Relaxed surfaces of Ta2Cd4O9 (P-3c1)

Miller indices refer to the conventional cell with roughly a = 5.5 Å, c = 14.9 Å. A slab's termination, or an adsorbate's site, needn't be the most stable one. Unless it was free, the lattice is the bulk crystal's, which may come from another functional.

A (0001) slab (8 Cd, 18 O and 4 Ta atoms), relaxed in r2SCAN:
30
Lattice="5.5538 0 0 -2.7769 4.8097 0 0 0 28.8964" pbc="T T F"
Cd 0 3.206 8.091
O 1.675 0.145 8.397
O 4.591 1.378 8.397
O 2.065 3.287 8.397
Ta 0 0 9.252
Cd 2.777 1.603 9.868
O 4.078 0.003 10.787
O 0.74 1.276 10.787
O 3.512 3.53 10.787
Cd 0 3.206 11.598
Ta 0 0 12.332
O -0.72 1.551 13.17
O 1.794 3.411 13.17
O -1.074 4.658 13.17
Cd 2.777 1.603 14.103
Cd 0 3.206 14.793
O 3.851 0.152 15.726
O 0.983 1.399 15.726
O 3.497 3.259 15.726
Ta 0 0 16.564
Cd 2.777 1.603 17.298
O -0.735 1.279 18.11
O 2.036 3.533 18.11
O -1.301 4.807 18.11
Cd 0 3.206 19.028
Ta 0 0 19.645
O 0.711 1.523 20.499
O -1.814 3.432 20.499
O 1.102 4.664 20.499
Cd 2.777 1.603 20.806

A (10-12) slab (24 Cd, 54 O and 12 Ta atoms), relaxed in r2SCAN with the first 34 atoms held:
90
Lattice="5.5538 0 0 0 17.4982 0 0 0 27.8981" pbc="T T F"
Cd 0 0.147 11.679
Cd 2.777 8.896 11.679
Cd 0 6.774 12.202
Cd 2.777 15.524 12.202
O 3.759 1.613 12.413
O 4.572 10.362 12.413
O 4.489 4.613 12.525
O 3.841 13.362 12.525
O 3.505 7.206 12.896
O 4.826 15.956 12.896
Ta 2.777 5.216 13.095
Ta 0 13.965 13.095
Cd 0 2.839 13.45
Cd 2.777 11.588 13.45
O 2.046 3.678 13.946
O 1.321 6.513 13.949
O 0.731 12.427 13.946
O 1.456 15.262 13.949
O 0.731 0.599 13.953
O 2.046 9.348 13.953
Cd 2.777 1.439 14.448
Cd 0 10.188 14.448
Ta 2.777 7.81 14.803
Ta 0 16.56 14.803
O 3.505 5.82 15.002
O 4.826 14.569 15.002
O 4.489 8.413 15.373
O 3.841 17.163 15.373
O 4.572 2.665 15.485
O 3.759 11.414 15.485
Cd 0 6.252 15.697
Cd 2.777 15.001 15.697
Cd 2.777 4.13 16.219
Cd 0 12.879 16.219
O 4.512 7.928 7.587
O 3.818 16.677 7.587
Cd 0.022 0.229 8.173
Cd 2.755 8.978 8.173
O 1.654 6.961 8.541
O 1.123 15.71 8.541
O 1.922 0.954 8.884
O 0.855 9.703 8.884
Ta 0.038 7.806 9.068
Ta 2.738 16.556 9.068
Cd 2.836 5.481 9.537
Cd 5.494 14.23 9.537
O 4.212 0.412 9.945
O 3.472 3.299 9.921
O 4.87 6.175 9.935
O 4.119 9.161 9.945
O 4.859 12.049 9.921
O 3.461 14.924 9.935
Cd 5.499 4.047 10.57
Cd 2.832 12.796 10.57
Ta 2.796 1.693 10.697
Ta 5.535 10.442 10.697
O 0.72 8.425 11.028
O 2.056 17.174 11.028
O 1.068 2.3 11.296
O 1.709 11.049 11.296
O 1.771 5.263 11.481
O 1.005 14.013 11.481
O 1.771 7.763 16.417
O 1.005 16.512 16.417
O 1.709 1.977 16.602
O 1.068 10.726 16.602
O 0.72 4.602 16.87
O 2.056 13.351 16.87
Ta 5.535 2.585 17.201
Ta 2.796 11.334 17.201
Cd 2.832 0.231 17.328
Cd 5.499 8.98 17.328
O 4.859 0.978 17.977
O 4.119 3.866 17.953
O 4.87 6.852 17.963
O 3.472 9.727 17.977
O 4.212 12.615 17.953
O 3.461 15.601 17.963
Cd 2.836 7.545 18.361
Cd 5.494 16.294 18.361
Ta 0.038 5.22 18.831
Ta 2.738 13.969 18.831
O 0.855 3.323 19.014
O 1.922 12.072 19.014
O 1.654 6.066 19.357
O 1.123 14.815 19.357
Cd 2.755 4.049 19.726
Cd 0.022 12.798 19.726
O 4.512 5.099 20.311
O 3.818 13.848 20.311

A (10-14) slab (32 Cd, 72 O and 16 Ta atoms), relaxed in r2SCAN:
120
Lattice="5.5538 0 0 0 24.1618 0 0 0 26.5388" pbc="T T F"
O 1.436 2.778 7.63
O 3.799 22.304 7.578
O 1.737 10.093 7.699
O 0.39 13.352 8.034
O 4.531 16.253 8.045
O 1.058 21.385 8.208
O 4.846 1.361 8.429
O 4.429 8.989 8.428
Cd 5.519 11.071 8.514
Cd 5.486 23.457 8.499
O 0.4 5.081 8.573
Cd 2.745 1.508 8.76
Ta 0.085 3.112 8.837
Cd 5.412 7.129 8.851
Ta 0.012 14.992 8.867
Ta 2.776 21.718 8.934
Cd 2.562 13.3 9.015
Ta 2.701 9.412 9.083
Cd 2.956 17.508 9.096
Cd 2.483 5.316 9.233
O 3.392 19.788 9.203
O 1.782 15.527 9.306
Cd 5.547 19.92 9.253
O 3.747 3.634 9.449
O 2.035 7.625 9.36
O 3.542 11.449 9.488
O 2.032 23.627 9.482
O 1.298 10.443 10.346
O 4.491 14.415 10.275
O 0.965 18.239 10.264
O 4.21 22.513 10.26
O 0.971 2.667 10.427
O 4.547 6.429 10.817
O 1.966 21.518 10.981
O 3.458 9.443 11.137
O 3.883 17.292 11.134
O 2.01 13.09 11.235
O 3.508 1.056 11.325
O 1.676 5.357 11.539
Ta 2.766 23.506 11.473
Cd 2.816 3.299 11.617
Ta 2.748 11.333 11.557
Cd 2.81 15.359 11.598
Cd 2.799 19.615 11.595
Cd 2.737 7.429 11.775
Cd 5.524 9.595 11.897
Ta 0.053 17.686 11.881
Cd 5.537 21.837 11.89
Cd 5.53 1.667 12.111
Cd 0.019 13.679 12.122
O 0.747 15.94 12.167
O 4.903 19.658 12.237
Ta 5.521 5.722 12.253
O 4.458 11.724 12.322
O 1.07 23.877 12.287
O 4.772 4.01 12.494
O 0.739 7.712 12.718
O 1.5 18.603 13.042
O 3.723 22.824 12.987
O 1.769 10.82 13.094
O 3.785 14.525 13.445
O 4.054 6.742 13.497
O 1.831 2.521 13.552
O 4.815 17.633 13.821
O 0.782 21.335 14.045
O 1.096 13.62 14.217
O 4.484 1.468 14.252
O 0.651 5.687 14.302
Ta 0.033 19.622 14.286
O 4.807 9.404 14.372
Cd 5.534 11.666 14.417
Cd 0.024 23.678 14.428
Cd 0.017 3.508 14.649
Cd 0.03 15.75 14.642
Ta 5.501 7.659 14.657
Cd 2.817 17.916 14.764
Cd 2.754 5.73 14.943
Cd 2.744 9.985 14.941
Cd 2.738 22.046 14.921
Ta 2.806 14.012 14.982
O 3.878 19.988 15
Ta 2.788 1.839 15.066
O 2.045 0.127 15.213
O 3.544 12.255 15.304
O 1.67 8.053 15.405
O 2.095 15.902 15.402
O 3.588 3.827 15.558
O 1.007 18.916 15.722
O 4.583 22.678 16.112
O 4.256 14.902 16.193
O 1.344 2.832 16.278
O 4.589 7.105 16.275
O 1.063 10.93 16.263
O 3.521 1.717 17.057
O 2.012 13.895 17.05
O 1.807 21.71 17.09
O 3.772 9.818 17.233
O 3.519 17.72 17.179
Cd 0.006 5.425 17.286
O 2.162 5.556 17.335
Cd 3.071 20.028 17.306
Cd 2.598 7.837 17.442
Cd 2.992 12.044 17.523
Ta 2.853 15.933 17.456
Ta 2.778 3.627 17.604
Ta 5.542 10.353 17.672
Cd 0.142 18.215 17.688
Ta 5.468 22.233 17.702
Cd 2.809 23.837 17.779
Cd 0.067 1.888 18.04
Cd 0.035 14.274 18.024
O 5.154 20.263 17.965
O 1.125 16.355 18.11
O 0.707 23.984 18.11
O 4.496 3.96 18.33
O 1.022 9.092 18.494
O 5.164 11.993 18.505
O 3.817 15.252 18.84
O 4.118 22.566 18.909
O 1.755 3.041 18.961
